Relaxed surfaces of UHg3O6 (R-3)

Miller indices refer to the conventional cell with roughly a = 10.1 Å, c = 11.3 Å. A slab's termination, or an adsorbate's site, needn't be the most stable one. Unless it was free, the lattice is the bulk crystal's, which may come from another functional.

A (11-20) slab (18 Hg, 36 O and 6 U atoms), relaxed in r2SCAN:
60
Lattice="6.9604 0 0 -1.0143 9.4237 0 0 0 30.9769" pbc="T T F"
O 0.348 1.175 8.528
Hg 2.023 2.194 8.733
O 2.938 6.048 8.901
O 6.065 7.777 8.885
O 3.607 3.269 9.222
Hg 3.293 7.942 9.377
Hg -0.035 6.098 9.466
O 4.999 0.264 10.064
O 0.933 4.458 10.1
U -0.9 9.404 10.2
O 1.195 9.305 10.444
U 3.004 4.758 10.512
O 5.015 4.977 11.024
Hg 6.037 3.25 11.341
O 0.075 1.523 11.59
O 2.585 6.426 11.771
O 5.922 8.031 11.768
Hg 3.133 0.652 12.047
O 2.744 3.38 12.084
Hg 0.923 6.466 12.898
Hg 4.455 7.753 13.104
O 3.96 1.19 13.807
Hg 3.494 3.887 13.885
O 6.553 3.281 13.957
O 6.25 6.213 14.041
Hg 0.443 1.501 14.332
O 2.939 7.693 14.455
O 0.458 9.271 14.823
O 1.557 4.854 15.416
U 3.48 0 15.488
U -0.507 4.712 15.488
O 4.389 4.569 15.561
O 5.488 0.153 16.154
O 3.007 1.731 16.522
Hg 5.503 7.923 16.645
O -0.304 3.21 16.936
O -0.607 6.143 17.02
Hg 2.452 5.537 17.092
O 1.986 8.234 17.17
Hg 1.491 1.671 17.873
Hg 5.023 2.958 18.078
O 3.202 6.044 18.893
Hg 2.813 8.772 18.93
O 0.024 1.393 19.209
O 3.361 2.998 19.206
O 5.871 7.901 19.387
Hg -0.091 6.174 19.636
O 0.931 4.447 19.953
O 4.751 0.119 20.532
U 2.942 4.665 20.465
U 6.846 0.02 20.776
O 5.013 4.966 20.877
O 0.947 9.16 20.913
Hg 5.981 3.326 21.511
Hg 2.654 1.482 21.6
O 2.339 6.155 21.754
O -0.118 1.647 22.092
O 3.008 3.376 22.076
Hg 3.923 7.23 22.244
O 5.598 8.249 22.449

A (11-20) slab (18 Hg, 36 O and 6 U atoms), relaxed in r2SCAN:
60
Lattice="6.9604 0 0 -1.0143 9.4237 0 0 0 30.4508" pbc="T T F"
O -0.631 6.113 8.418
Hg 4.562 7.022 8.488
O 3.455 1.33 8.603
O 6.588 3.213 8.64
O 2.827 7.916 8.795
Hg 0.423 1.495 9.226
Hg 3.806 3.174 9.27
O 0.318 9.248 9.853
U -0.361 4.793 10.008
O 1.705 4.733 10.068
O 4.478 4.849 10.159
U 2.408 9.396 10.161
O 5.448 0.178 10.664
Hg 5.591 8.019 11.244
O 3.115 1.651 11.464
O -0.349 3.338 11.548
O -0.4 6.248 11.489
Hg 2.534 5.46 11.764
O 2.198 8.079 11.789
Hg 1.482 1.739 12.628
Hg 5.042 3.085 12.791
O 3.299 5.965 13.576
Hg 2.95 8.628 13.586
O 6.061 7.967 13.717
O 6.796 1.471 13.76
O 3.466 3.048 14.068
Hg -0.073 6.175 14.143
O 0.936 4.511 14.676
U 0 0 15.225
O 2.071 0.119 15.201
U 2.973 4.712 15.225
O 3.875 9.304 15.25
O 5.01 4.913 15.775
Hg 6.02 3.249 16.308
O 2.48 6.376 16.383
O -0.115 1.457 16.734
O -0.85 7.953 16.69
Hg 2.997 0.796 16.864
O 2.647 3.459 16.875
Hg 0.904 6.339 17.66
Hg 4.464 7.684 17.822
O 3.748 1.345 18.662
Hg 3.412 3.964 18.686
O 6.295 6.085 18.902
O 6.346 3.176 18.962
O 2.831 7.773 18.987
Hg 0.355 1.404 19.207
O 0.498 9.246 19.786
U 3.538 0.028 20.29
O 1.469 4.575 20.291
U 6.307 4.631 20.443
O 4.241 4.691 20.382
O 5.628 0.176 20.598
Hg 2.14 6.25 21.181
Hg 5.523 7.929 21.224
O 3.119 1.507 21.655
O -0.642 6.21 21.811
O 2.491 8.094 21.848
Hg 1.384 2.402 21.962
O 6.577 3.311 22.032

A (01-12) slab (18 Hg, 36 O and 6 U atoms), relaxed in r2SCAN:
60
Lattice="6.9604 0 0 0 10.1959 0 0 0 28.2612" pbc="T T F"
O 2.856 6.309 7.857
Hg 4.465 7.458 7.87
O 6.021 8.683 7.898
O 6.189 1.619 7.984
O 2.061 3.428 8.324
Hg 2.801 1.626 8.726
Hg 5.495 3.346 8.705
O 3.855 10.169 9.132
U 5.948 0.008 9.295
O 0.374 5.538 9.331
U 2.407 5.109 9.49
O 1.067 10.193 9.502
O 4.495 4.802 9.635
Hg 1.942 8.532 10.198
O 2.703 6.765 10.776
O 5.783 8.71 10.762
O 5.839 1.412 10.866
Hg 6.328 6.167 10.956
Hg 0.496 2.604 11.23
O 2.068 3.891 11.192
O 2.359 1.155 12.401
Hg 3.942 2.417 12.425
O 5.531 3.637 12.628
Hg 5.007 9.18 12.57
O 5.521 6.649 12.745
O 1.591 8.531 12.929
Hg 2.408 6.736 13.401
O 6.883 0.501 14.013
U 1.959 0 14.131
O 3.364 5.091 14.083
U 5.439 5.098 14.131
O 0.553 5.105 14.178
O 3.995 9.695 14.248
Hg 1.509 3.46 14.86
O 2.326 1.665 15.332
O 5.357 3.547 15.516
O 5.346 6.559 15.633
Hg 5.871 1.016 15.692
Hg 6.936 7.779 15.837
O 1.559 9.041 15.86
Hg 3.421 7.592 17.032
O 1.85 6.305 17.069
Hg 4.55 4.028 17.305
O 5.039 8.783 17.396
O 5.095 1.485 17.5
O 1.215 3.431 17.485
Hg 1.975 1.664 18.064
O 6.383 5.394 18.626
O 2.85 0.003 18.76
U 1.511 5.087 18.771
O 3.544 4.657 18.93
U 4.93 10.188 18.966
O 0.062 0.027 19.129
Hg 1.117 8.57 19.535
Hg 5.383 6.85 19.556
O 1.857 6.767 19.937
O 4.689 8.576 20.278
O 4.857 1.513 20.364
Hg 6.412 2.738 20.392
O 1.061 3.887 20.404

A (12-32) slab (24 Hg, 48 O and 8 U atoms), relaxed in r2SCAN:
80
Lattice="9.4782 0 0 -0.7449 12.3227 0 0 0 29.7694" pbc="T T F"
O 3.483 2.127 8.665
O 2.703 8.357 8.875
Hg 2.764 0.308 8.965
Hg 2.261 6.462 9.021
O 1.871 4.544 9.239
O 1.304 10.852 9.424
O 4.863 4.622 9.503
O 4.208 10.82 9.615
U 3.295 3.418 10.246
U 2.672 9.681 10.469
Hg 6.417 4.265 10.676
Hg 5.075 11.975 10.989
O 1.802 2.163 11.056
O 4.655 2.226 11.348
O 1.112 8.691 11.398
Hg 0.062 2.942 11.573
O 4.043 8.57 11.661
O 7.373 10.449 11.787
O 3.218 4.656 11.937
Hg 6.896 8.526 11.945
Hg 3.696 6.617 11.966
O 2.717 11.135 12.038
O 7.807 3.817 12.067
O 6.488 6.591 12.242
Hg 1.01 12.121 12.429
O 6.615 0.613 12.572
O -0.035 0.655 12.739
O -0.169 6.189 13.015
Hg 4.69 2.208 13.356
Hg 0.951 8.637 13.396
U 7.261 11.671 13.491
U 7.716 5.521 13.677
O 5.802 10.367 14.2
O 5.996 4.666 14.396
O 8.705 10.483 14.36
Hg 3.926 11.054 14.441
Hg 2.11 4.409 14.542
O 2.718 6.314 14.501
O 1.676 2.463 14.721
O 2.15 11.912 14.771
O 8.816 4.315 15.048
O 7.598 7.189 14.998
Hg 8.383 2.369 15.227
O 7.775 0.464 15.268
Hg 5.822 8.048 15.328
O 4.496 2.112 15.373
O 1.043 8.618 15.41
O 3.946 8.734 15.57
U 2.777 1.258 16.092
U 2.487 7.43 16.279
Hg 5.803 4.571 16.414
Hg 8.796 10.464 16.374
O 1.184 0.59 16.755
O 1.05 6.124 17.03
O 3.878 6.165 17.197
Hg 8.737 6.98 17.34
O 4.005 0.187 17.527
O 2.685 2.962 17.703
O 7.031 7.966 17.732
Hg 6.797 0.162 17.803
O 7.275 2.123 17.833
Hg 2.852 10.575 17.824
O 2.374 8.653 17.982
O 5.705 10.532 18.109
Hg 0.953 3.837 18.196
O 5.838 4.552 18.421
O 8.636 10.41 18.372
O 8.69 4.615 18.713
Hg 4.673 7.126 18.78
Hg 4.075 2.514 19.093
U 7.076 9.42 19.3
U 7.198 3.361 19.523
O 5.539 8.282 20.154
O 5.63 2.157 20.266
O 8.444 8.249 20.345
O 8.622 2.235 20.531
Hg 8.231 0.317 20.748
Hg 7.728 6.47 20.804
O 7.044 10.744 20.895
O 7.01 4.651 21.105

A (10-10) slab (24 Hg, 48 O and 8 U atoms), relaxed in r2SCAN:
80
Lattice="10.1959 0 0 0 11.1428 0 0 0 29.2386" pbc="T T F"
O 4.483 1.075 8.202
O 4.956 6.573 8.447
Hg 5.819 8.354 8.515
Hg 3.944 2.878 8.785
O 6.499 10.152 8.926
O 6.434 4.304 9.309
O 3.485 9.74 9.29
O 3.444 4.566 9.692
U 4.901 11.116 9.913
U 5.108 5.62 10.25
Hg 7.499 3.192 10.597
Hg 2.365 8.763 10.625
O 6.05 1.291 10.704
O 6.704 6.919 10.853
O 3.258 1.258 10.975
Hg 8.531 6.148 11.172
Hg 1.358 0.566 11.299
O 10.164 5.032 11.403
O 3.824 6.843 11.398
O 5.013 9.972 11.702
O 9.86 10.671 11.702
O 5.383 4.389 11.992
O 1.081 8.05 11.995
O 8.651 2.341 12.058
Hg 6.704 9.082 12.299
O 1.422 2.757 12.378
Hg 3.964 2.278 12.618
Hg 2.593 5.983 12.77
O 8.459 8.26 12.869
U 10.169 3.78 13.08
U 10.187 9.354 13.244
Hg 7.479 1.321 13.362
O 1.773 10.454 13.63
Hg 6.021 5.215 13.723
O 8.634 4.869 13.886
Hg 3.575 9.624 13.987
O 1.369 5.032 14.059
O 4.68 3.011 14.374
O 5.238 8.601 14.444
O 9.067 10.634 14.533
O 6.227 0.509 14.706
O 10.056 2.541 14.795
O 0.417 8.132 14.865
O 3.729 6.111 15.179
Hg 1.523 1.519 15.252
O 6.66 6.274 15.352
Hg 9.273 5.928 15.516
O 3.325 0.688 15.609
Hg 7.815 9.822 15.877
U 5.107 1.789 15.995
U 5.125 7.363 16.159
O 6.834 2.883 16.369
Hg 2.505 5.159 16.469
Hg 1.134 8.865 16.621
Hg 8.589 2.061 16.94
O 3.676 8.386 16.86
O 4.017 3.093 17.244
O 9.911 6.754 17.247
O 6.642 8.802 17.18
O 5.434 0.472 17.536
O 0.085 1.171 17.537
O 1.274 4.3 17.841
O 5.129 6.111 17.836
Hg 3.74 10.577 17.939
Hg 6.763 4.995 18.067
O 1.84 9.884 18.263
O 8.59 4.224 18.386
O 9.243 9.852 18.535
Hg 2.733 2.38 18.613
Hg 7.795 7.95 18.641
U 10.186 5.523 18.989
U 0.197 0.027 19.326
O 1.653 6.577 19.547
O 1.613 1.403 19.949
O 8.86 6.839 19.93
O 8.794 0.99 20.313
Hg 1.154 8.265 20.453
Hg 9.475 2.789 20.723
O 0.142 4.57 20.792
O 0.615 10.068 21.037
